Relaxed structures from a DFT study of Co on Zn's site at the I2 stacking fault on (0001) in ZnO (P63mc)

They can include metastable forms and reference structures, such as a clean host or a free molecule. Learned potentials proposed many of the starting structures, and made any amorphous part.

A guest at one site (CoO120Zn119, net moment 3 μB), relaxed in r2SCAN:
240
Lattice="9.7068 -5.6042 0 0 11.2085 0 -1.6178 -0.934 26.0828" pbc="T T T"
O 4.853 -2.802 1.966
O 8.089 -2.802 1.966
O -0.001 0 1.966
O 3.235 0 1.965
O 6.471 0 1.966
O 1.617 2.802 1.965
O 4.853 2.802 1.965
O 8.089 2.802 1.966
O -0.001 5.604 1.966
O 3.235 5.604 1.966
O 6.471 5.604 1.966
O 1.617 8.406 1.966
Zn 6.471 -3.736 2.596
Zn 1.618 -0.934 2.595
Zn 4.853 -0.934 2.595
Zn 8.089 -0.934 2.596
Zn 0 1.868 2.595
Zn 3.235 1.868 2.595
Zn 6.47 1.868 2.595
Zn 1.617 4.67 2.595
Zn 4.853 4.67 2.595
Zn 8.089 4.67 2.596
Zn 0 7.472 2.596
Zn 3.235 7.472 2.596
O 6.471 -3.736 4.573
O 1.618 -0.934 4.572
O 4.853 -0.934 4.572
O 8.089 -0.934 4.573
O 0 1.868 4.572
O 3.235 1.868 4.572
O 6.471 1.868 4.572
O 1.618 4.67 4.572
O 4.853 4.67 4.572
O 8.089 4.67 4.573
O 0 7.473 4.572
O 3.235 7.473 4.573
Zn 4.853 -2.802 5.202
Zn 8.089 -2.802 5.202
Zn 0 0 5.202
Zn 3.235 0 5.202
Zn 6.471 0 5.202
Zn 1.618 2.802 5.202
Zn 4.853 2.802 5.202
Zn 8.089 2.802 5.202
Zn 0 5.604 5.202
Zn 3.235 5.604 5.202
Zn 6.471 5.605 5.202
Zn 1.618 8.407 5.202
O 4.853 -2.802 7.179
O 8.089 -2.802 7.179
O 0 0 7.179
O 3.235 0 7.179
O 6.471 0 7.179
O 1.617 2.802 7.179
O 4.853 2.802 7.179
O 8.089 2.802 7.179
O 0 5.604 7.179
O 3.235 5.604 7.179
O 6.471 5.604 7.179
O 1.617 8.407 7.179
Zn 6.471 -3.736 7.809
Zn 1.617 -0.934 7.809
Zn 4.853 -0.934 7.809
Zn 8.089 -0.934 7.809
Zn 0 1.868 7.809
Zn 3.235 1.868 7.809
Zn 6.471 1.868 7.809
Zn 1.617 4.67 7.809
Zn 4.853 4.67 7.809
Zn 8.089 4.67 7.809
Zn 0 7.473 7.809
Zn 3.235 7.472 7.809
O 6.471 -3.736 9.786
O 1.618 -0.934 9.786
O 4.853 -0.934 9.786
O 8.089 -0.934 9.786
O 0 1.868 9.786
O 3.235 1.868 9.786
O 6.471 1.868 9.786
O 1.618 4.67 9.786
O 4.853 4.67 9.786
O 8.089 4.67 9.786
O 0 7.473 9.786
O 3.235 7.473 9.786
Zn 4.853 -2.802 10.417
Zn 8.089 -2.802 10.417
Zn 0 0 10.418
Zn 3.235 0 10.418
Zn 6.471 0 10.418
Zn 1.618 2.802 10.418
Zn 4.853 2.802 10.418
Zn 8.089 2.802 10.418
Zn 0 5.604 10.417
Zn 3.235 5.604 10.418
Zn 6.471 5.605 10.417
Zn 1.618 8.407 10.418
O 4.853 -2.802 12.399
O 8.089 -2.802 12.399
O 0 0 12.399
O 3.235 0 12.399
O 6.471 0 12.399
O 1.617 2.802 12.399
O 4.853 2.802 12.399
O 8.089 2.802 12.399
O -0.001 5.604 12.399
O 3.235 5.604 12.399
O 6.471 5.604 12.399
O 1.617 8.407 12.399
Zn 8.089 -4.67 13.032
Zn 3.235 -1.868 13.032
Zn 6.471 -1.868 13.032
Zn 1.617 0.934 13.032
Zn 4.853 0.934 13.032
Zn 8.089 0.934 13.032
Zn -0.001 3.736 13.032
Zn 3.235 3.736 13.032
Zn 6.471 3.736 13.032
Zn 1.617 6.538 13.032
Zn 4.853 6.538 13.032
Zn 0 9.341 13.032
O 8.089 -4.67 15.014
O 3.235 -1.868 15.014
O 6.471 -1.868 15.013
O 1.617 0.934 15.014
O 4.853 0.934 15.014
O 8.088 0.934 15.013
O -0.001 3.736 15.014
O 3.235 3.736 15.014
O 6.471 3.736 15.013
O 1.617 6.538 15.013
O 4.853 6.538 15.013
O 0 9.341 15.014
Zn 6.471 -3.736 15.644
Zn 1.617 -0.934 15.645
Zn 4.853 -0.934 15.644
Zn 8.088 -0.934 15.644
Zn 0 1.868 15.645
Zn 3.235 1.868 15.645
Zn 6.471 1.868 15.644
Zn 1.617 4.67 15.644
Zn 4.853 4.67 15.644
Zn 8.088 4.67 15.644
Zn -0.001 7.472 15.644
Zn 3.235 7.472 15.644
O 6.47 -3.736 17.621
O 1.617 -0.934 17.622
O 4.853 -0.934 17.621
O 8.088 -0.934 17.621
O 0 1.868 17.622
O 3.235 1.868 17.622
O 6.471 1.868 17.621
O 1.617 4.67 17.621
O 4.853 4.67 17.621
O 8.088 4.67 17.621
O -0.001 7.472 17.621
O 3.235 7.472 17.621
Zn 8.088 -4.67 18.251
Zn 3.235 -1.868 18.251
Zn 6.471 -1.868 18.251
Zn 1.617 0.934 18.252
Zn 4.853 0.934 18.251
Zn 8.088 0.934 18.251
Zn -0.001 3.737 18.251
Zn 3.235 3.737 18.251
Zn 6.47 3.736 18.251
Zn 1.617 6.538 18.251
Zn 4.853 6.538 18.251
Zn -0.001 9.34 18.251
O 8.088 -4.67 20.228
O 3.236 -1.868 20.228
O 6.471 -1.868 20.228
O 1.617 0.934 20.23
O 4.853 0.934 20.227
O 8.089 0.934 20.228
O 0 3.737 20.228
O 3.235 3.737 20.227
O 6.471 3.736 20.228
O 1.617 6.539 20.228
O 4.853 6.538 20.228
O -0.001 9.34 20.227
Zn 6.471 -3.736 20.858
Zn 1.617 -0.935 20.858
Zn 4.853 -0.934 20.858
Zn 8.089 -0.934 20.858
Zn -0.002 1.869 20.858
Zn 3.236 1.869 20.858
Zn 6.471 1.868 20.858
Zn 1.617 4.671 20.858
Zn 4.853 4.67 20.858
Zn 8.088 4.67 20.858
Zn -0.001 7.473 20.858
Zn 3.235 7.473 20.858
O 6.47 -3.736 22.835
O 1.617 -0.938 22.833
O 4.853 -0.934 22.835
O 8.088 -0.934 22.835
O -0.005 1.87 22.834
O 3.239 1.87 22.834
O 6.471 1.868 22.835
O 1.617 4.67 22.835
O 4.853 4.671 22.835
O 8.088 4.67 22.835
O -0.001 7.472 22.835
O 3.235 7.472 22.835
Zn 8.088 -4.67 23.465
Zn 3.235 -1.868 23.465
Zn 6.471 -1.868 23.465
Co 1.617 0.934 23.459
Zn 4.853 0.934 23.465
Zn 8.088 0.934 23.465
Zn -0.001 3.737 23.465
Zn 3.235 3.737 23.465
Zn 6.47 3.736 23.465
Zn 1.617 6.539 23.465
Zn 4.853 6.538 23.465
Zn -0.001 9.34 23.465
O 8.088 -4.67 25.442
O 3.235 -1.868 25.442
O 6.471 -1.868 25.442
O 1.617 0.934 25.442
O 4.853 0.934 25.442
O 8.088 0.934 25.442
O -0.001 3.736 25.442
O 3.235 3.736 25.442
O 6.471 3.736 25.442
O 1.617 6.539 25.442
O 4.853 6.538 25.442
O -0.001 9.341 25.442
Zn 8.088 -6.538 26.072
Zn 3.235 -3.736 26.072
Zn 6.471 -3.736 26.072
Zn 1.617 -0.933 26.07
Zn 4.853 -0.934 26.072
Zn 8.088 -0.934 26.072
Zn 0 1.868 26.07
Zn 3.234 1.868 26.07
Zn 6.471 1.868 26.072
Zn 1.617 4.67 26.072
Zn 4.853 4.67 26.072
Zn 0 7.473 26.072

A guest at one site (CoO120Zn119, net moment 3 μB), relaxed in r2SCAN:
240
Lattice="9.7068 -5.6042 0 0 11.2085 0 -1.6178 -0.934 26.0828" pbc="T T T"
O 4.854 -2.802 1.965
O 8.09 -2.802 1.966
O 0.001 0 1.966
O 3.236 0 1.966
O 6.472 0 1.966
O 1.618 2.803 1.966
O 4.854 2.803 1.966
O 8.09 2.803 1.966
O 0.001 5.605 1.966
O 3.236 5.605 1.965
O 6.472 5.605 1.966
O 1.618 8.407 1.966
Zn 6.472 -3.736 2.596
Zn 1.618 -0.934 2.596
Zn 4.854 -0.934 2.596
Zn 8.09 -0.934 2.596
Zn 0.001 1.868 2.596
Zn 3.236 1.869 2.596
Zn 6.472 1.868 2.596
Zn 1.618 4.671 2.596
Zn 4.854 4.671 2.596
Zn 8.09 4.671 2.596
Zn 0.001 7.473 2.596
Zn 3.236 7.473 2.596
O 6.472 -3.736 4.572
O 1.619 -0.934 4.572
O 4.854 -0.934 4.572
O 8.09 -0.934 4.572
O 0.001 1.869 4.572
O 3.236 1.869 4.572
O 6.472 1.869 4.572
O 1.619 4.671 4.572
O 4.854 4.671 4.572
O 8.09 4.671 4.572
O 0.001 7.473 4.572
O 3.236 7.473 4.572
Zn 4.854 -2.802 5.202
Zn 8.09 -2.802 5.203
Zn 0.001 0 5.202
Zn 3.236 0 5.202
Zn 6.472 0 5.203
Zn 1.619 2.803 5.202
Zn 4.854 2.803 5.203
Zn 8.09 2.803 5.203
Zn 0.001 5.605 5.202
Zn 3.236 5.605 5.202
Zn 6.472 5.605 5.203
Zn 1.619 8.407 5.202
O 4.854 -2.802 7.179
O 8.09 -2.802 7.179
O 0.001 0 7.179
O 3.236 0 7.179
O 6.472 0 7.179
O 1.619 2.802 7.179
O 4.854 2.802 7.179
O 8.09 2.802 7.179
O 0.001 5.604 7.179
O 3.236 5.604 7.179
O 6.472 5.605 7.179
O 1.619 8.407 7.179
Zn 6.472 -3.736 7.809
Zn 1.619 -0.934 7.809
Zn 4.854 -0.934 7.809
Zn 8.09 -0.934 7.809
Zn 0.001 1.868 7.809
Zn 3.236 1.868 7.809
Zn 6.472 1.868 7.809
Zn 1.619 4.67 7.809
Zn 4.854 4.67 7.809
Zn 8.09 4.671 7.809
Zn 0.001 7.472 7.809
Zn 3.236 7.472 7.809
O 6.472 -3.736 9.786
O 1.619 -0.934 9.786
O 4.854 -0.933 9.786
O 8.09 -0.934 9.786
O 0.001 1.868 9.786
O 3.236 1.868 9.786
O 6.472 1.869 9.786
O 1.619 4.67 9.786
O 4.855 4.67 9.786
O 8.09 4.671 9.786
O 0.001 7.472 9.786
O 3.236 7.472 9.786
Zn 4.854 -2.802 10.417
Zn 8.09 -2.802 10.418
Zn 0.002 0.001 10.419
Zn 3.236 0.001 10.419
Zn 6.472 0 10.417
Zn 1.619 2.802 10.418
Zn 4.854 2.802 10.418
Zn 8.09 2.803 10.417
Zn 0.001 5.604 10.417
Zn 3.236 5.604 10.418
Zn 6.473 5.605 10.417
Zn 1.619 8.407 10.418
O 4.854 -2.802 12.399
O 8.089 -2.802 12.399
O -0.001 -0.001 12.399
O 3.237 -0.001 12.398
O 6.472 0.001 12.399
O 1.618 2.804 12.398
O 4.854 2.802 12.399
O 8.09 2.802 12.399
O 0 5.604 12.399
O 3.236 5.604 12.399
O 6.472 5.605 12.399
O 1.618 8.406 12.399
Zn 8.09 -4.67 13.032
Zn 3.236 -1.867 13.032
Zn 6.471 -1.868 13.032
Co 1.618 0.935 13.033
Zn 4.853 0.934 13.032
Zn 8.09 0.934 13.032
Zn 0.001 3.736 13.031
Zn 3.236 3.736 13.031
Zn 6.472 3.736 13.032
Zn 1.618 6.538 13.032
Zn 4.854 6.539 13.032
Zn 0.001 9.341 13.031
O 8.09 -4.67 15.013
O 3.236 -1.868 15.013
O 6.472 -1.868 15.013
O 1.619 0.934 15.015
O 4.854 0.934 15.013
O 8.09 0.934 15.013
O 0.001 3.736 15.013
O 3.236 3.736 15.013
O 6.472 3.736 15.013
O 1.619 6.538 15.013
O 4.854 6.538 15.013
O 0.001 9.34 15.013
Zn 6.472 -3.736 15.644
Zn 1.619 -0.934 15.644
Zn 4.854 -0.934 15.644
Zn 8.09 -0.934 15.644
Zn 0.001 1.868 15.644
Zn 3.236 1.868 15.644
Zn 6.472 1.868 15.644
Zn 1.618 4.67 15.644
Zn 4.854 4.67 15.644
Zn 8.09 4.67 15.644
Zn 0.001 7.472 15.644
Zn 3.236 7.472 15.644
O 6.472 -3.736 17.621
O 1.618 -0.934 17.621
O 4.854 -0.934 17.621
O 8.09 -0.934 17.621
O 0 1.868 17.621
O 3.236 1.868 17.621
O 6.472 1.868 17.621
O 1.618 4.67 17.621
O 4.854 4.67 17.621
O 8.09 4.67 17.621
O 0.001 7.472 17.621
O 3.236 7.472 17.621
Zn 8.09 -4.67 18.251
Zn 3.236 -1.868 18.251
Zn 6.472 -1.868 18.251
Zn 1.618 0.934 18.251
Zn 4.854 0.934 18.251
Zn 8.09 0.934 18.251
Zn 0.001 3.736 18.251
Zn 3.236 3.736 18.251
Zn 6.472 3.736 18.251
Zn 1.618 6.538 18.251
Zn 4.854 6.538 18.251
Zn 0.001 9.34 18.251
O 8.09 -4.67 20.228
O 3.236 -1.868 20.228
O 6.472 -1.868 20.228
O 1.619 0.934 20.228
O 4.854 0.934 20.228
O 8.09 0.934 20.228
O 0.001 3.736 20.228
O 3.236 3.736 20.228
O 6.472 3.736 20.228
O 1.619 6.539 20.228
O 4.854 6.539 20.228
O 0.001 9.341 20.228
Zn 6.472 -3.736 20.858
Zn 1.619 -0.934 20.858
Zn 4.854 -0.934 20.858
Zn 8.09 -0.934 20.858
Zn 0.001 1.868 20.858
Zn 3.236 1.868 20.858
Zn 6.472 1.868 20.858
Zn 1.619 4.67 20.858
Zn 4.854 4.67 20.858
Zn 8.09 4.671 20.858
Zn 0.001 7.473 20.858
Zn 3.236 7.473 20.858
O 6.472 -3.736 22.835
O 1.618 -0.934 22.835
O 4.854 -0.934 22.835
O 8.09 -0.934 22.835
O 0.001 1.868 22.835
O 3.236 1.868 22.835
O 6.472 1.868 22.835
O 1.618 4.67 22.835
O 4.854 4.67 22.835
O 8.09 4.671 22.835
O 0.001 7.473 22.835
O 3.236 7.473 22.835
Zn 8.09 -4.67 23.465
Zn 3.236 -1.868 23.465
Zn 6.472 -1.868 23.465
Zn 1.618 0.934 23.465
Zn 4.854 0.934 23.465
Zn 8.09 0.934 23.465
Zn 0.001 3.736 23.465
Zn 3.236 3.736 23.465
Zn 6.472 3.736 23.465
Zn 1.618 6.539 23.465
Zn 4.854 6.539 23.465
Zn 0.001 9.341 23.465
O 8.09 -4.67 25.441
O 3.236 -1.868 25.441
O 6.472 -1.868 25.441
O 1.618 0.934 25.442
O 4.854 0.934 25.441
O 8.09 0.934 25.441
O 0.001 3.737 25.441
O 3.236 3.737 25.441
O 6.472 3.737 25.441
O 1.618 6.539 25.441
O 4.854 6.539 25.441
O 0.001 9.341 25.441
Zn 3.236 -3.736 26.072
Zn 6.472 -3.736 26.072
Zn -1.617 -0.934 26.072
Zn 1.618 -0.934 26.072
Zn 4.854 -0.934 26.072
Zn 0.001 1.868 26.072
Zn 3.236 1.868 26.072
Zn 6.472 1.868 26.072
Zn -1.617 4.671 26.072
Zn 1.618 4.671 26.072
Zn 4.854 4.671 26.072
Zn 0.001 7.473 26.072

A guest at one site (CoO120Zn119, net moment 3 μB), relaxed in r2SCAN:
240
Lattice="9.7068 -5.6042 0 0 11.2085 0 -1.6178 -0.934 26.0828" pbc="T T T"
O 4.853 -2.802 1.966
O 8.089 -2.802 1.966
O 0 0 1.966
O 3.235 0 1.966
O 6.471 0 1.966
O 1.618 2.802 1.966
O 4.853 2.802 1.966
O 8.089 2.802 1.966
O 0 5.604 1.966
O 3.235 5.604 1.966
O 6.471 5.604 1.966
O 1.618 8.406 1.966
Zn 6.471 -3.736 2.596
Zn 1.618 -0.934 2.597
Zn 4.853 -0.934 2.596
Zn 8.089 -0.934 2.596
Zn 0 1.868 2.596
Zn 3.235 1.868 2.596
Zn 6.471 1.868 2.596
Zn 1.618 4.67 2.596
Zn 4.853 4.67 2.596
Zn 8.089 4.67 2.596
Zn 0 7.472 2.596
Zn 3.235 7.472 2.596
O 6.471 -3.736 4.573
O 1.618 -0.934 4.573
O 4.854 -0.934 4.573
O 8.089 -0.934 4.573
O 0 1.868 4.573
O 3.236 1.868 4.573
O 6.471 1.868 4.573
O 1.618 4.67 4.573
O 4.854 4.67 4.573
O 8.089 4.67 4.573
O 0 7.472 4.573
O 3.236 7.472 4.573
Zn 4.854 -2.802 5.203
Zn 8.089 -2.802 5.203
Zn 0 0 5.204
Zn 3.236 0 5.203
Zn 6.471 0 5.203
Zn 1.618 2.802 5.203
Zn 4.854 2.802 5.203
Zn 8.089 2.802 5.203
Zn 0 5.604 5.203
Zn 3.236 5.604 5.203
Zn 6.471 5.604 5.203
Zn 1.618 8.406 5.203
O 4.853 -2.802 7.18
O 8.089 -2.802 7.18
O 0 0 7.181
O 3.236 0 7.18
O 6.471 0 7.18
O 1.618 2.802 7.18
O 4.854 2.802 7.18
O 8.089 2.802 7.18
O 0 5.604 7.18
O 3.236 5.604 7.18
O 6.471 5.604 7.18
O 1.618 8.406 7.18
Zn 6.471 -3.736 7.81
Zn 1.619 -0.934 7.811
Zn 4.853 -0.934 7.81
Zn 8.089 -0.934 7.81
Zn 0 1.869 7.811
Zn 3.236 1.868 7.81
Zn 6.471 1.868 7.81
Zn 1.618 4.67 7.81
Zn 4.854 4.67 7.81
Zn 8.088 4.67 7.811
Zn 0 7.472 7.81
Zn 3.235 7.472 7.81
O 6.471 -3.736 9.787
O 1.621 -0.936 9.786
O 4.854 -0.934 9.787
O 8.089 -0.934 9.787
O 0 1.872 9.786
O 3.236 1.868 9.787
O 6.472 1.868 9.787
O 1.618 4.67 9.787
O 4.854 4.671 9.787
O 8.086 4.668 9.786
O 0 7.472 9.787
O 3.236 7.472 9.787
Zn 4.853 -2.802 10.418
Zn 8.089 -2.802 10.419
Co 0 0 10.417
Zn 3.236 0 10.418
Zn 6.471 0 10.418
Zn 1.618 2.802 10.418
Zn 4.854 2.802 10.418
Zn 8.089 2.802 10.418
Zn 0 5.604 10.418
Zn 3.236 5.604 10.418
Zn 6.472 5.604 10.418
Zn 1.618 8.407 10.418
O 4.853 -2.802 12.4
O 8.089 -2.802 12.4
O 0 0 12.4
O 3.236 0 12.4
O 6.471 0 12.4
O 1.618 2.802 12.4
O 4.854 2.802 12.4
O 8.089 2.801 12.4
O 0 5.604 12.4
O 3.236 5.604 12.4
O 6.471 5.604 12.4
O 1.618 8.406 12.4
Zn 8.09 -4.671 13.032
Zn 3.235 -1.868 13.032
Zn 6.471 -1.868 13.033
Zn 1.617 0.933 13.031
Zn 4.854 0.934 13.033
Zn 8.089 0.933 13.033
Zn 0 3.735 13.032
Zn 3.236 3.736 13.033
Zn 6.471 3.736 13.032
Zn 1.618 6.538 13.032
Zn 4.853 6.538 13.033
Zn 0 9.341 13.032
O 8.089 -4.67 15.014
O 3.236 -1.868 15.014
O 6.471 -1.868 15.014
O 1.618 0.934 15.013
O 4.853 0.934 15.014
O 8.089 0.934 15.014
O 0 3.736 15.014
O 3.236 3.736 15.014
O 6.471 3.736 15.014
O 1.618 6.538 15.014
O 4.853 6.538 15.014
O 0 9.34 15.014
Zn 6.471 -3.737 15.645
Zn 1.618 -0.934 15.644
Zn 4.853 -0.934 15.645
Zn 8.089 -0.934 15.645
Zn 0 1.868 15.644
Zn 3.236 1.868 15.645
Zn 6.471 1.868 15.645
Zn 1.618 4.67 15.645
Zn 4.853 4.67 15.645
Zn 8.089 4.67 15.644
Zn 0 7.472 15.645
Zn 3.236 7.472 15.645
O 6.471 -3.737 17.622
O 1.618 -0.934 17.621
O 4.853 -0.934 17.622
O 8.089 -0.934 17.622
O 0 1.868 17.621
O 3.235 1.868 17.622
O 6.471 1.868 17.622
O 1.618 4.67 17.622
O 4.853 4.67 17.622
O 8.089 4.67 17.621
O 0 7.472 17.622
O 3.235 7.472 17.622
Zn 8.089 -4.671 18.251
Zn 3.235 -1.868 18.252
Zn 6.471 -1.868 18.252
Zn 1.618 0.934 18.252
Zn 4.853 0.934 18.252
Zn 8.089 0.934 18.252
Zn 0 3.736 18.252
Zn 3.235 3.736 18.252
Zn 6.471 3.736 18.252
Zn 1.618 6.538 18.252
Zn 4.853 6.538 18.252
Zn 0 9.34 18.252
O 8.089 -4.67 20.228
O 3.236 -1.868 20.229
O 6.471 -1.868 20.229
O 1.618 0.934 20.228
O 4.853 0.934 20.229
O 8.089 0.934 20.229
O 0 3.736 20.229
O 3.236 3.736 20.229
O 6.471 3.736 20.228
O 1.618 6.538 20.229
O 4.853 6.538 20.229
O 0 9.34 20.228
Zn 6.471 -3.736 20.858
Zn 1.618 -0.934 20.859
Zn 4.853 -0.934 20.859
Zn 8.089 -0.934 20.859
Zn 0 1.868 20.858
Zn 3.236 1.868 20.859
Zn 6.471 1.868 20.859
Zn 1.618 4.67 20.859
Zn 4.853 4.67 20.859
Zn 8.089 4.67 20.858
Zn 0 7.472 20.859
Zn 3.236 7.472 20.859
O 6.471 -3.736 22.835
O 1.618 -0.934 22.835
O 4.853 -0.934 22.835
O 8.089 -0.934 22.835
O 0 1.868 22.835
O 3.235 1.868 22.835
O 6.471 1.868 22.835
O 1.618 4.67 22.835
O 4.853 4.67 22.835
O 8.089 4.67 22.835
O 0 7.472 22.835
O 3.235 7.472 22.835
Zn 8.089 -4.67 23.465
Zn 3.235 -1.868 23.465
Zn 6.471 -1.868 23.465
Zn 1.618 0.934 23.465
Zn 4.853 0.934 23.465
Zn 8.089 0.934 23.465
Zn 0 3.736 23.465
Zn 3.235 3.736 23.465
Zn 6.471 3.736 23.465
Zn 1.618 6.538 23.465
Zn 4.853 6.538 23.465
Zn 0 9.34 23.465
O 8.089 -4.67 25.442
O 3.235 -1.868 25.442
O 6.471 -1.868 25.442
O 1.618 0.934 25.442
O 4.853 0.934 25.442
O 8.089 0.934 25.442
O 0 3.736 25.442
O 3.235 3.736 25.442
O 6.471 3.736 25.442
O 1.618 6.538 25.442
O 4.853 6.538 25.442
O 0 9.34 25.442
Zn 3.235 -3.736 26.072
Zn 6.471 -3.736 26.072
Zn -1.618 -0.934 26.072
Zn 1.618 -0.934 26.072
Zn 4.853 -0.934 26.072
Zn 0 1.868 26.072
Zn 3.235 1.868 26.072
Zn 6.471 1.868 26.072
Zn -1.618 4.67 26.072
Zn 1.618 4.67 26.072
Zn 4.853 4.67 26.072
Zn 0 7.472 26.072

A guest at one site (CoO120Zn119, net moment 3 μB), relaxed in r2SCAN:
240
Lattice="9.7068 -5.6042 0 0 11.2085 0 -1.6178 -0.934 26.0828" pbc="T T T"
O 4.854 -2.802 1.965
O 8.089 -2.802 1.965
O 0 0 1.965
O 3.236 0 1.965
O 6.472 0 1.965
O 1.618 2.802 1.965
O 4.854 2.802 1.965
O 8.089 2.802 1.965
O 0 5.604 1.965
O 3.236 5.604 1.965
O 6.472 5.604 1.965
O 1.618 8.406 1.965
Zn 6.472 -3.736 2.595
Zn 1.618 -0.934 2.595
Zn 4.854 -0.934 2.595
Zn 8.089 -0.934 2.595
Zn 0 1.868 2.595
Zn 3.236 1.868 2.595
Zn 6.472 1.868 2.595
Zn 1.618 4.67 2.595
Zn 4.854 4.67 2.595
Zn 8.089 4.67 2.595
Zn 0 7.472 2.595
Zn 3.236 7.472 2.595
O 6.472 -3.736 4.572
O 1.619 -0.934 4.572
O 4.854 -0.934 4.572
O 8.09 -0.934 4.572
O 0.001 1.868 4.572
O 3.236 1.868 4.572
O 6.472 1.868 4.572
O 1.619 4.67 4.572
O 4.854 4.67 4.572
O 8.09 4.67 4.572
O 0.001 7.472 4.572
O 3.236 7.472 4.572
Zn 4.854 -2.802 5.202
Zn 8.09 -2.802 5.202
Zn 0.001 0 5.202
Zn 3.236 0 5.202
Zn 6.472 0 5.202
Zn 1.619 2.802 5.202
Zn 4.854 2.802 5.202
Zn 8.09 2.802 5.202
Zn 0.001 5.604 5.202
Zn 3.236 5.604 5.202
Zn 6.472 5.604 5.202
Zn 1.619 8.406 5.202
O 4.854 -2.802 7.179
O 8.09 -2.802 7.179
O 0.001 0 7.179
O 3.236 0 7.179
O 6.472 0 7.179
O 1.618 2.802 7.179
O 4.854 2.802 7.179
O 8.09 2.802 7.179
O 0.001 5.604 7.179
O 3.236 5.604 7.179
O 6.472 5.604 7.179
O 1.618 8.406 7.179
Zn 6.472 -3.736 7.809
Zn 1.618 -0.934 7.809
Zn 4.854 -0.934 7.809
Zn 8.09 -0.934 7.809
Zn 0.001 1.868 7.809
Zn 3.236 1.868 7.809
Zn 6.472 1.868 7.809
Zn 1.618 4.67 7.809
Zn 4.854 4.67 7.809
Zn 8.09 4.67 7.809
Zn 0.001 7.472 7.809
Zn 3.236 7.472 7.809
O 6.472 -3.736 9.786
O 1.619 -0.934 9.785
O 4.854 -0.934 9.785
O 8.09 -0.934 9.785
O 0.001 1.868 9.785
O 3.236 1.868 9.785
O 6.472 1.868 9.785
O 1.619 4.67 9.785
O 4.854 4.67 9.785
O 8.09 4.67 9.786
O 0.001 7.472 9.786
O 3.236 7.472 9.786
Zn 4.854 -2.802 10.417
Zn 8.09 -2.802 10.417
Zn 0.001 0 10.417
Zn 3.236 0 10.417
Zn 6.472 0 10.417
Zn 1.619 2.802 10.417
Zn 4.854 2.802 10.417
Zn 8.09 2.802 10.417
Zn 0.001 5.604 10.417
Zn 3.236 5.604 10.417
Zn 6.472 5.604 10.417
Zn 1.619 8.406 10.417
O 4.854 -2.802 12.399
O 8.089 -2.802 12.399
O 0.001 0 12.399
O 3.236 0 12.399
O 6.471 0 12.399
O 1.618 2.802 12.399
O 4.854 2.802 12.399
O 8.09 2.802 12.399
O 0 5.604 12.399
O 3.236 5.604 12.399
O 6.472 5.604 12.399
O 1.618 8.406 12.399
Zn 8.09 -4.67 13.031
Zn 3.236 -1.868 13.032
Zn 6.472 -1.868 13.031
Zn 1.619 0.934 13.032
Zn 4.854 0.934 13.032
Zn 8.089 0.934 13.031
Zn 0.001 3.736 13.032
Zn 3.236 3.736 13.032
Zn 6.472 3.736 13.032
Zn 1.618 6.538 13.031
Zn 4.854 6.538 13.031
Zn 0.001 9.341 13.031
O 8.09 -4.67 15.013
O 3.236 -1.868 15.013
O 6.472 -1.868 15.013
O 1.617 0.933 15.012
O 4.856 0.933 15.012
O 8.09 0.934 15.013
O 0 3.736 15.013
O 3.236 3.738 15.012
O 6.472 3.736 15.013
O 1.618 6.538 15.013
O 4.854 6.538 15.013
O 0.001 9.34 15.013
Zn 6.472 -3.736 15.644
Zn 1.618 -0.934 15.644
Zn 4.854 -0.934 15.644
Zn 8.089 -0.934 15.644
Zn 0.001 1.868 15.644
Co 3.237 1.868 15.642
Zn 6.472 1.868 15.644
Zn 1.619 4.67 15.644
Zn 4.854 4.67 15.644
Zn 8.09 4.67 15.644
Zn 0.001 7.472 15.644
Zn 3.236 7.472 15.644
O 6.472 -3.736 17.621
O 1.618 -0.934 17.621
O 4.854 -0.934 17.621
O 8.089 -0.934 17.621
O 0 1.868 17.621
O 3.236 1.868 17.624
O 6.472 1.868 17.621
O 1.618 4.67 17.621
O 4.854 4.67 17.621
O 8.089 4.67 17.621
O 0 7.472 17.621
O 3.236 7.472 17.621
Zn 8.089 -4.67 18.251
Zn 3.236 -1.868 18.251
Zn 6.472 -1.868 18.251
Zn 1.619 0.934 18.251
Zn 4.853 0.934 18.251
Zn 8.089 0.934 18.251
Zn 0 3.736 18.251
Zn 3.236 3.736 18.251
Zn 6.471 3.736 18.251
Zn 1.618 6.538 18.251
Zn 4.854 6.538 18.251
Zn 0 9.34 18.251
O 8.09 -4.67 20.228
O 3.236 -1.868 20.228
O 6.472 -1.868 20.228
O 1.618 0.934 20.228
O 4.854 0.934 20.228
O 8.09 0.934 20.228
O 0 3.736 20.228
O 3.236 3.736 20.228
O 6.472 3.736 20.228
O 1.618 6.538 20.228
O 4.854 6.538 20.228
O 0.001 9.34 20.228
Zn 6.472 -3.736 20.858
Zn 1.618 -0.934 20.858
Zn 4.854 -0.934 20.858
Zn 8.09 -0.934 20.858
Zn 0.001 1.868 20.858
Zn 3.236 1.868 20.857
Zn 6.472 1.868 20.858
Zn 1.618 4.67 20.858
Zn 4.854 4.67 20.858
Zn 8.09 4.67 20.858
Zn 0.001 7.472 20.858
Zn 3.236 7.472 20.858
O 6.472 -3.736 22.835
O 1.618 -0.934 22.835
O 4.854 -0.934 22.835
O 8.089 -0.934 22.835
O 0 1.868 22.835
O 3.236 1.868 22.834
O 6.472 1.868 22.835
O 1.618 4.67 22.835
O 4.854 4.67 22.835
O 8.089 4.67 22.835
O 0 7.472 22.835
O 3.236 7.472 22.835
Zn 8.089 -4.67 23.465
Zn 3.236 -1.868 23.465
Zn 6.472 -1.868 23.465
Zn 1.618 0.934 23.464
Zn 4.854 0.934 23.464
Zn 8.089 0.934 23.465
Zn 0 3.736 23.465
Zn 3.236 3.736 23.464
Zn 6.472 3.736 23.465
Zn 1.618 6.538 23.465
Zn 4.854 6.538 23.465
Zn 0 9.34 23.465
O 8.089 -4.67 25.441
O 3.236 -1.868 25.441
O 6.472 -1.868 25.441
O 1.618 0.934 25.441
O 4.854 0.934 25.441
O 8.089 0.934 25.441
O 0 3.736 25.441
O 3.236 3.736 25.441
O 6.472 3.736 25.441
O 1.618 6.538 25.441
O 4.854 6.538 25.441
O 0 9.34 25.441
Zn 3.236 -3.736 26.071
Zn 6.472 -3.736 26.071
Zn -1.617 -0.934 26.071
Zn 1.618 -0.934 26.071
Zn 4.854 -0.934 26.071
Zn 0 1.868 26.071
Zn 3.236 1.868 26.071
Zn 6.472 1.868 26.071
Zn -1.617 4.67 26.071
Zn 1.618 4.67 26.071
Zn 4.854 4.67 26.071
Zn 0 7.472 26.071
